Relaxed structures from a DFT study of these cases:
- solid Ga(C11H24NOS)3 (C11H24NOS has SMILES CCN(CC)CC([O-])CSC(C)(C)C); molecular crystal, 2 formula units per primitive cell
- gaseous Ga(C11H24NOS)3 (C11H24NOS has SMILES CCN(CC)CC([O-])CSC(C)(C)C); 2 formula units per primitive cell

They can include metastable forms, forms that only their symmetry keeps from distorting, and reference structures, such as a clean host or a free molecule. Many lattices were held, and may come from another functional.

The crystal (Ga(C11H24NOS)3), relaxed in rev-vdW-DF2 with the lattice free:
{"group": "P-1", "cell": {"a": 10.712, "b": 12.699, "c": 16.977, "alpha": 103.21, "beta": 103.98, "gamma": 108.29}, "sites": [["C", "2i", 0.0985, 0.3867, 0.3084], ["C", "2i", 0.1023, 0.027, 0.8732], ["C", "2i", 0.1049, 0.4632, 0.5785], ["C", "2i", 0.1054, 0.6011, 0.237], ["C", "2i", 0.115, 0.1141, 0.6071], ["C", "2i", 0.1188, 0.2392, 0.6356], ["C", "2i", 0.1232, 0.2944, 0.3475], ["C", "2i", 0.1583, 0.1435, 0.9468], ["C", "2i", 0.1603, 0.723, 0.0415], ["C", "2i", 0.1798, 0.9472, 0.8929], ["C", "2i", 0.2029, 0.2334, 0.3036], ["C", "2i", 0.208, 0.9123, 0.5732], ["C", "2i", 0.2294, 0.8005, 0.9943], ["C", "2i", 0.2385, 0.9406, 0.2899], ["C", "2i", 0.2399, 0.5785, 0.257], ["C", "2i", 0.2407, 0.7239, 0.9147], ["C", "2i", 0.2442, 0.4948, 0.178], ["C", "2i", 0.245, 0.4787, 0.6397], ["C", "2i", 0.2487, 0.0554, 0.2735], ["C", "2i", 0.25, 0.1107, 0.6621], ["C", "2i", 0.2586, 0.5296, 0.7336], ["C", "2i", 0.2725, 0.1593, 0.4224], ["C", "2i", 0.3116, 0.2992, 0.9135], ["C", "2i", 0.3357, 0.9414, 0.5442], ["C", "2i", 0.3415, 0.8709, 0.7294], ["C", "2i", 0.3464, 0.9921, 0.7295], ["C", "2i", 0.3649, 0.558, 0.6194], ["C", "2i", 0.3681, 0.6942, 0.2897], ["C", "2i", 0.3736, 0.8914, 0.0546], ["C", "2i", 0.3753, 0.2841, 0.0564], ["C", "2i", 0.4027, 0.2066, 0.1094], ["C", "2i", 0.426, 0.2419, 0.4557], ["C", "2i", 0.4533, 0.3498, 0.9027], ["Ga", "2i", 0.0275, 0.9464, 0.6852], ["H", "2i", 0.0082, 0.0189, 0.1316], ["H", "2i", 0.0122, 0.5192, 0.2153], ["H", "2i", 0.0153, 0.4125, 0.5939], ["H", "2i", 0.0156, 0.4082, 0.3269], ["H", "2i", 0.0223, 0.2408, 0.5955], ["H", "2i", 0.0581, 0.6543, 0.9983], ["H", "2i", 0.0628, 0.3496, 0.2376], ["H", "2i", 0.0887, 0.1908, 0.9321], ["H", "2i", 0.0912, 0.4187, 0.5113], ["H", "2i", 0.0974, 0.6401, 0.1851], ["H", "2i", 0.1016, 0.5505, 0.5833], ["H", "2i", 0.1038, 0.6623, 0.2941], ["H", "2i", 0.1082, 0.09, 0.5385], ["H", "2i", 0.1213, 0.9192, 0.5272], ["H", "2i", 0.1244, 0.2638, 0.7035], ["H", "2i", 0.1321, 0.8902, 0.287], ["H", "2i", 0.1367, 0.6595, 0.871], ["H", "2i", 0.1441, 0.7754, 0.0966], ["H", "2i", 0.1475, 0.1224, 0.0048], ["H", "2i", 0.1504, 0.2032, 0.2331], ["H", "2i", 0.1577, 0.4077, 0.1543], ["H", "2i", 0.1599, 0.8805, 0.832], ["H", "2i", 0.1718, 0.8213, 0.5736], ["H", "2i", 0.1782, 0.4703, 0.751], ["H", "2i", 0.1863, 0.0365, 0.2063], ["H", "2i", 0.1864, 0.3397, 0.4171], ["H", "2i", 0.2166, 0.1995, 0.458], ["H", "2i", 0.2285, 0.6796, 0.0659], ["H", "2i", 0.2314, 0.2485, 0.8498], ["H", "2i", 0.2362, 0.5315, 0.1248], ["H", "2i", 0.2372, 0.8136, 0.7253], ["H", "2i", 0.2462, 0.6144, 0.7447], ["H", "2i", 0.2587, 0.0758, 0.4345], ["H", "2i", 0.2647, 0.8877, 0.2403], ["H", "2i", 0.2766, 0.1629, 0.7298], ["H", "2i", 0.2825, 0.3724, 0.9429], ["H", "2i", 0.2892, 0.7767, 0.8789], ["H", "2i", 0.293, 0.0007, 0.9234], ["H", "2i", 0.3057, 0.1363, 0.1035], ["H", "2i", 0.3058, 0.6756, 0.9341], ["H", "2i", 0.3078, 0.8793, 0.4795], ["H", "2i", 0.3117, 0.294, 0.3186], ["H", "2i", 0.3122, 0.9544, 0.3527], ["H", "2i", 0.3138, 0.3314, 0.0813], ["H", "2i", 0.3384, 0.1493, 0.6408], ["H", "2i", 0.3401, 0.0402, 0.7903], ["H", "2i", 0.3435, 0.4826, 0.1932], ["H", "2i", 0.3532, 0.5249, 0.5509], ["H", "2i", 0.3581, 0.1087, 0.2816], ["H", "2i", 0.3619, 0.5447, 0.7771], ["H", "2i", 0.3644, 0.6469, 0.6332], ["H", "2i", 0.3665, 0.941, 0.1146], ["H", "2i", 0.3667, 0.8271, 0.675], ["H", "2i", 0.3674, 0.757, 0.3463], ["H", "2i", 0.3678, 0.7346, 0.2386], ["H", "2i", 0.3715, 0.0308, 0.5404], ["H", "2i", 0.4195, 0.9548, 0.0245], ["H", "2i", 0.4195, 0.88, 0.789], ["H", "2i", 0.4247, 0.933, 0.587], ["H", "2i", 0.4399, 0.3313, 0.455], ["H", "2i", 0.4462, 0.8477, 0.0704], ["H", "2i", 0.4471, 0.0444, 0.7245], ["H", "2i", 0.4496, 0.4062, 0.8622], ["H", "2i", 0.4558, 0.2596, 0.178], ["H", "2i", 0.4614, 0.5962, 0.0356], ["H", "2i", 0.4654, 0.6789, 0.3066], ["H", "2i", 0.4671, 0.564, 0.6585], ["H", "2i", 0.4698, 0.1644, 0.0881], ["H", "2i", 0.4724, 0.2497, 0.5232], ["H", "2i", 0.476, 0.3522, 0.0647], ["H", "2i", 0.4805, 0.2786, 0.8707], ["H", "2i", 0.4873, 0.2105, 0.4197], ["N", "2i", 0.1966, 0.1278, 0.3285], ["N", "2i", 0.2289, 0.9894, 0.66], ["N", "2i", 0.3043, 0.2189, 0.9641], ["O", "2i", 0.0052, 0.9646, 0.3855], ["O", "2i", 0.0076, 0.789, 0.6615], ["O", "2i", 0.1096, 0.0506, 0.7969], ["S", "2i", 0.1103, 0.8741, 0.9629], ["S", "2i", 0.2587, 0.5187, 0.3473], ["S", "2i", 0.27, 0.339, 0.6216]]}

A free molecule (33 C, 1 Ga, 72 H, 3 N, 3 O and 3 S atoms), relaxed in rev-vdW-DF2:
115
pbc="F F F"
H -0.76 2.608 -4.2
H -0.145 0.945 -3.99
H 0.815 2.145 -4.884
H 5.062 1.223 -3.833
H 3.737 0.024 -3.849
H 4.508 0.479 -2.313
H 2.894 -5.015 -1.098
H 1.681 -3.714 -1.068
H 2.442 -4.249 0.45
H 5.355 -4.487 -0.636
H 5.856 -2.81 -0.286
H 4.898 -3.724 0.912
H 4.232 -3.746 -2.813
H 4.811 -2.09 -2.471
H 3.085 -2.386 -2.802
H -5.526 5.185 -4.004
H -3.995 4.859 -4.865
H -4.323 6.488 -4.213
H -4.324 6.882 -1.697
H -3.981 5.547 -0.576
H -5.516 5.566 -1.487
H -2.127 6.425 -2.909
H -1.803 4.805 -3.592
H -1.767 5.061 -1.827
H 4.376 -4.432 3.771
H 3.072 -4.234 2.578
H 2.921 -5.472 3.855
H 4.228 -1.986 4.429
H 2.66 -1.274 4.907
H 2.972 -1.737 3.204
H 3.967 -3.778 6.215
H 2.496 -4.787 6.266
H 2.409 -3.057 6.701
H -5.253 -2.699 -1.514
H -3.951 -2.649 -2.718
H -4.931 -1.196 -2.397
H -0.247 -3.273 -2.495
H -1.893 -3.64 -1.946
H -0.706 -2.993 -0.785
H -1.804 3.229 3.224
H -1.466 2.906 1.503
H -0.337 3.897 2.478
H -3.113 0.66 5.413
H -1.518 -0.111 5.466
H -1.654 1.653 5.238
H 1.802 -0.952 -1.737
H 0.987 -1.619 -0.269
H -2.212 3.06 -0.982
H -3.766 3.37 -0.137
H 1.356 -2.742 2.178
H 0.039 -3.945 2.139
H 1.083 3.492 -2.73
H 0.079 2.288 -1.885
H 3.631 2.883 -2.678
H 2.817 2.297 -4.139
H 2.032 2.545 -0.469
H 3.306 1.336 -0.775
H 1.783 0.575 0.898
H -4.492 1.052 -0.598
H -1.477 -2.241 3.244
H -4.035 -1.104 -0.032
H -3.09 -2.564 -0.303
H -0.543 -0.876 -2.269
H -1.926 -1.499 -3.195
H 0.68 1.722 2.188
H 0.2 1.873 3.889
H -2.699 -0.48 3.249
H -2.854 1.251 3.012
H -3.385 0.378 -2.634
H -1.807 0.98 -2.067
H 0.144 -0.654 4.184
H 0.929 -0.454 2.595
O 0.06 0.76 -0.273
O -2.82 1.067 0.613
O -1.064 -1.819 1.257
S 3.377 -1.454 0.062
S -4.075 3.213 -2.545
S 0.772 -3.523 4.412
N 1.969 1.583 -2.372
C 0.146 2.007 -4.021
C 4.174 0.865 -3.289
C 2.623 -4.058 -0.618
C 5.041 -3.541 -0.164
C 3.982 -2.794 -2.312
C -4.448 5.409 -4.025
C -4.442 5.795 -1.544
C -2.281 5.342 -2.759
C 3.28 -4.455 3.635
C 3.138 -2.021 4.255
C 2.882 -3.785 6.024
C -4.452 -2.069 -1.929
C -1.055 -2.937 -1.826
C -1.006 3.023 2.494
C -2.103 0.682 4.977
C 1.772 -0.941 -0.635
C -3.286 2.809 -0.954
C 0.425 -3.065 2.675
C 0.8 2.411 -2.704
C 3.153 1.986 -3.138
C 2.237 1.553 -0.934
C 1.441 0.487 -0.162
C -3.411 1.311 -0.645
C -0.622 -1.948 2.593
C 3.749 -3.043 -0.82
C -3.78 5.037 -2.697
C 2.618 -3.428 4.557
C -3.497 -1.675 -0.804
C -1.44 -1.512 -2.198
C -0.191 1.79 2.856
C -2.215 0.484 3.467
C -2.734 0.477 -1.747
C -0.04 -0.622 3.097
N -2.33 -0.842 -1.212
N -0.925 0.502 2.714
Ga -1.338 -0.077 0.621

A free molecule (33 C, 1 Ga, 72 H, 3 N, 3 O and 3 S atoms), relaxed in rev-vdW-DF2:
115
pbc="F F F"
H -0.165 0.908 -3.983
H 0.742 2.111 -4.928
H -0.849 2.534 -4.254
H 4.498 0.673 -2.327
H 5.019 1.386 -3.874
H 3.733 0.145 -3.842
H 3.1 -4.829 -0.833
H 1.831 -3.582 -0.792
H 2.72 -3.991 0.698
H 5.558 -4.166 -0.543
H 5.997 -2.451 -0.316
H 5.146 -3.334 0.983
H 4.288 -3.611 -2.69
H 4.802 -1.912 -2.481
H 3.078 -2.308 -2.697
H -5.628 4.986 -4.175
H -4.083 4.666 -5.012
H -4.461 6.312 -4.434
H -4.486 6.815 -1.936
H -4.117 5.538 -0.758
H -5.645 5.478 -1.679
H -2.274 6.369 -3.118
H -1.898 4.732 -3.728
H -1.88 5.066 -1.976
H 3.393 -5.812 3.624
H 2.171 -5.04 2.589
H 1.658 -5.931 4.045
H 4.616 -3.606 3.886
H 3.765 -2.178 4.543
H 3.426 -2.737 2.887
H 3.856 -4.879 5.972
H 2.117 -5.021 6.352
H 2.954 -3.455 6.556
H -5.154 -2.776 -1.327
H -3.852 -2.75 -2.532
H -4.871 -1.31 -2.282
H -0.593 -2.897 -0.588
H -0.123 -3.244 -2.283
H -1.755 -3.642 -1.715
H -1.828 3.458 3.106
H -1.469 3.059 1.406
H -0.367 4.117 2.34
H -3.086 0.978 5.432
H -1.466 0.265 5.525
H -1.661 2.007 5.198
H 1.831 -0.825 -1.676
H 1.086 -1.467 -0.161
H -2.266 3.083 -1.058
H -3.825 3.393 -0.225
H 1.418 -2.473 2.274
H 0.134 -3.724 2.36
H 0.964 3.549 -2.829
H 0.011 2.34 -1.932
H 3.541 3.036 -2.763
H 2.737 2.375 -4.198
H 1.959 2.724 -0.535
H 3.278 1.557 -0.806
H 1.797 0.794 0.904
H -4.496 1.04 -0.579
H -1.393 -2.01 3.406
H -3.982 -1.082 0.079
H -2.995 -2.525 -0.126
H -0.502 -0.852 -2.177
H -1.865 -1.565 -3.065
H 0.691 1.948 2.162
H 0.198 2.175 3.851
H -2.647 -0.262 3.333
H -2.842 1.45 3.001
H -3.378 0.3 -2.585
H -1.815 0.969 -2.054
H 0.191 -0.339 4.262
H 0.977 -0.206 2.671
O 0.06 0.874 -0.261
O -2.822 1.151 0.626
O -1.018 -1.658 1.398
S 3.476 -1.189 0.092
S -4.131 3.122 -2.624
S 0.941 -3.113 4.578
N 1.925 1.691 -2.402
C 0.082 1.979 -4.056
C 4.147 1.017 -3.312
C 2.816 -3.858 -0.39
C 5.226 -3.209 -0.108
C 4.019 -2.643 -2.235
C -4.557 5.239 -4.2
C -4.577 5.733 -1.738
C -2.397 5.29 -2.921
C 2.432 -5.267 3.633
C 3.649 -3.071 3.912
C 2.886 -4.357 5.928
C -4.37 -2.146 -1.772
C -0.942 -2.904 -1.631
C -1.02 3.232 2.394
C -2.077 1.009 4.993
C 1.831 -0.772 -0.575
C -3.333 2.808 -1.017
C 0.524 -2.807 2.828
C 0.724 2.46 -2.759
C 3.09 2.108 -3.19
C 2.201 1.725 -0.965
C 1.452 0.658 -0.149
C -3.421 1.323 -0.64
C -0.555 -1.722 2.732
C 3.878 -2.808 -0.72
C -3.886 4.944 -2.854
C 2.565 -3.995 4.474
C -3.427 -1.672 -0.667
C -1.377 -1.513 -2.071
C -0.185 2.034 2.821
C -2.185 0.724 3.497
C -2.727 0.456 -1.707
C 0.007 -0.363 3.175
N -2.285 -0.825 -1.114
N -0.896 0.728 2.74
Ga -1.311 0.048 0.68
